Relaxed surfaces of PbPt3 (Pm-3m)

Miller indices refer to the conventional cell with roughly a = 4.1 Å. A slab's termination, or an adsorbate's site, needn't be the most stable one. Unless it was free, the lattice is the bulk crystal's, which may come from another functional.

A (111) slab (7 Pb and 21 Pt atoms), relaxed in r2SCAN:
28
Lattice="5.7888 0 0 2.8944 5.0132 0 0 0 28.5995" pbc="T T F"
Pb 0 0 6.827
Pt 2.894 0.022 7.319
Pt 1.466 2.496 7.319
Pt 4.323 2.496 7.319
Pt 1.415 0.817 9.596
Pt 4.374 0.817 9.596
Pb 5.789 3.342 9.554
Pt 2.894 3.379 9.596
Pb 2.894 1.671 11.9
Pt 5.789 1.676 11.952
Pt 4.346 4.175 11.952
Pt 7.231 4.175 11.952
Pb 0 0 14.3
Pt 2.894 0 14.3
Pt 1.447 2.507 14.3
Pt 4.342 2.507 14.3
Pt 1.452 0.838 16.648
Pt 4.337 0.838 16.648
Pt 2.894 3.337 16.648
Pb 5.789 3.342 16.7
Pt 5.789 1.634 19.003
Pb 2.894 1.671 19.046
Pt 4.309 4.196 19.003
Pt 7.268 4.196 19.003
Pt 4.36 2.517 21.281
Pt 7.217 2.517 21.281
Pt 5.789 4.991 21.281
Pb 0 0 21.772

A (221) slab (16 Pb and 48 Pt atoms), relaxed in r2SCAN:
64
Lattice="5.7888 0 0 0 17.3663 0 0 0 25.3354" pbc="T T F"
Pb 2.894 3.32 7.542
Pt 1.336 1.137 7.564
Pt 4.453 1.137 7.564
Pb 2.894 16.131 7.619
Pb 0 7.555 7.752
Pt 2.894 7.502 8.172
Pt 0 16.197 8.225
Pt 1.381 5.221 8.666
Pt 4.408 5.221 8.666
Pb 0 11.504 8.825
Pt 1.473 13.913 8.755
Pt 4.316 13.913 8.755
Pt 0 2.913 9.23
Pt 2.894 11.563 9.352
Pt 1.418 9.188 9.784
Pt 4.371 9.188 9.784
Pt 1.516 0.522 10.111
Pt 4.272 0.522 10.111
Pt 0 6.784 10.623
Pt 2.894 15.47 10.639
Pb 2.894 6.673 10.722
Pb 0 15.422 10.804
Pt 1.465 4.282 11.277
Pt 4.324 4.282 11.277
Pt 1.432 13.047 11.378
Pt 4.356 13.047 11.378
Pt 0 10.662 11.721
Pt 2.894 2.015 11.946
Pb 2.894 10.583 11.933
Pb 0 1.98 11.992
Pt 1.444 8.213 12.605
Pt 4.345 8.213 12.605
Pt 1.444 16.871 12.73
Pt 4.345 16.871 12.73
Pb 0 5.738 13.343
Pt 2.894 5.704 13.39
Pb 2.894 14.502 13.403
Pt 0 14.423 13.615
Pt 1.432 12.038 13.958
Pt 4.356 12.038 13.958
Pt 1.465 3.436 14.059
Pt 4.324 3.436 14.059
Pb 0 9.663 14.531
Pb 2.894 1.045 14.614
Pt 0 0.934 14.712
Pt 2.894 9.614 14.697
Pt 1.516 7.196 15.224
Pt 4.272 7.196 15.224
Pt 1.418 15.896 15.552
Pt 4.371 15.896 15.552
Pt 2.894 13.522 15.984
Pt 0 4.806 16.105
Pb 0 13.581 16.511
Pt 1.473 11.172 16.581
Pt 4.316 11.172 16.581
Pt 1.381 2.498 16.67
Pt 4.408 2.498 16.67
Pt 0 8.887 17.11
Pt 2.894 0.216 17.163
Pb 0 0.163 17.584
Pb 2.894 8.953 17.716
Pb 2.894 4.398 17.793
Pt 1.336 6.582 17.771
Pt 4.453 6.582 17.771

A (110) slab (5 Pb and 15 Pt atoms), relaxed in r2SCAN with the first 8 atoms held:
20
Lattice="4.0933 0 0 0 5.7888 0 0 0 27.4447" pbc="T T F"
Pt 2.047 1.447 11.552
Pt 2.047 4.342 11.552
Pb 0 0 12.999
Pt 0 2.894 12.999
Pt 2.047 1.447 14.446
Pt 2.047 4.342 14.446
Pt 0 0 15.893
Pb 0 2.894 15.893
Pb 0 0 7.071
Pt 0 2.894 7.481
Pt 2.047 1.412 8.573
Pt 2.047 4.377 8.573
Pt 0 0 10.024
Pb 0 2.894 10.172
Pt 2.047 1.347 17.238
Pt 2.047 4.442 17.238
Pt 0 2.894 18.602
Pt 2.047 1.583 19.871
Pt 2.047 4.205 19.871
Pb 0 0 20.479

A (211) slab (14 Pb and 42 Pt atoms), relaxed in r2SCAN:
56
Lattice="5.7888 0 0 0 14.1795 0 0 0 26.1175" pbc="T T F"
Pt 1.406 0.666 7.438
Pt 4.383 0.666 7.438
Pb 0 3.091 7.435
Pb 0 9.92 8.021
Pt 2.894 2.74 8.265
Pt 1.434 12.354 8.549
Pt 4.355 12.354 8.549
Pt 2.894 10.13 8.573
Pb 2.894 7.303 8.886
Pt 1.473 4.916 9.009
Pt 4.316 4.916 9.009
Pt 0 7.164 9.727
Pb 2.894 0.227 9.786
Pt 0 0.271 9.761
Pt 1.411 2.522 10.643
Pt 4.378 2.522 10.643
Pt 1.437 9.272 10.63
Pt 4.352 9.272 10.63
Pb 0 11.795 11.102
Pt 2.894 11.777 11.212
Pb 0 4.876 11.413
Pt 2.894 4.859 11.506
Pt 1.426 14.161 12.178
Pt 4.363 14.161 12.178
Pt 1.459 7.091 12.399
Pt 4.33 7.091 12.399
Pt 0 2.363 13.059
Pb 2.894 2.363 13.059
Pt 0 9.453 13.059
Pb 2.894 9.453 13.059
Pt 1.459 11.815 13.718
Pt 4.33 11.815 13.718
Pt 1.426 4.745 13.939
Pt 4.363 4.745 13.939
Pt 2.894 14.047 14.612
Pb 0 14.03 14.705
Pt 2.894 7.13 14.905
Pb 0 7.111 15.016
Pt 1.411 2.204 15.474
Pt 4.378 2.204 15.474
Pt 1.437 9.634 15.488
Pt 4.352 9.634 15.488
Pb 2.894 4.5 16.331
Pt 0 4.456 16.356
Pt 0 11.742 16.39
Pt 1.473 13.99 17.108
Pt 4.316 13.99 17.108
Pb 2.894 11.603 17.232
Pt 2.894 8.776 17.544
Pt 1.434 6.552 17.569
Pt 4.355 6.552 17.569
Pt 2.894 1.987 17.852
Pb 0 8.986 18.096
Pb 0 1.635 18.683
Pt 1.406 4.06 18.68
Pt 4.383 4.06 18.68
